Relaxed crystal structures

LaAl (Pm-3m), relaxed in r2SCAN:
{"group": "Pm-3m", "cell": {"a": 3.812}, "sites": [["La", "1a", 0, 0, 0], ["Al", "1b", 0.5, 0.5, 0.5]]}

LaOs3Al2 (P6/mmm), relaxed in r2SCAN:
{"group": "P6/mmm", "cell": {"a": 5.487, "c": 4.077}, "sites": [["La", "1a", 0, 0, 0], ["Al", "2c", "1/3", "2/3", 0], ["Os", "3g", 0.5, 0, 0.5]]}

LaOsIr2Al2 (Cmmm), relaxed in r2SCAN:
{"group": "Cmmm", "cell": {"a": 5.616, "b": 9.69, "c": 3.882}, "sites": [["La", "2a", 0, 0, 0], ["Al", "4i", 0, 0.3337, 0], ["Os", "2c", 0.5, 0, 0.5], ["Ir", "4f", 0.25, 0.25, 0.5]]}

La2Al (I4/mcm), relaxed in r2SCAN:
{"group": "I4/mcm", "cell": {"a": 8.274, "c": 5.248}, "sites": [["Al", "4a", 0, 0, 0.25], ["La", "8h", 0.1564, 0.6564, 0]]}

La2Al (I4/mcm), relaxed in PBE:
{"group": "I4/mcm", "cell": {"a": 8.223, "c": 5.326}, "sites": [["Al", "4a", 0, 0, 0.25], ["La", "8h", 0.1563, 0.6563, 0]]}

La2Al (P63/mmc), relaxed in r2SCAN:
{"group": "P6_3/mmc", "cell": {"a": 5.466, "c": 7.089}, "sites": [["La", "2a", 0, 0, 0], ["La", "2d", "1/3", "2/3", 0.75], ["Al", "2c", "1/3", "2/3", 0.25]]}

LaScAl (P63/mmc), relaxed in PBE:
{"group": "P6_3/mmc", "cell": {"a": 5.199, "c": 6.638}, "sites": [["La", "2a", 0, 0, 0], ["Sc", "2d", "1/3", "2/3", 0.75], ["Al", "2c", "1/3", "2/3", 0.25]]}

LaIr3Al2 (P6/mmm), relaxed in PBE:
{"group": "P6/mmm", "cell": {"a": 5.648, "c": 3.872}, "sites": [["La", "1a", 0, 0, 0], ["Al", "2c", "1/3", "2/3", 0], ["Ir", "3g", 0.5, 0, 0.5]]}
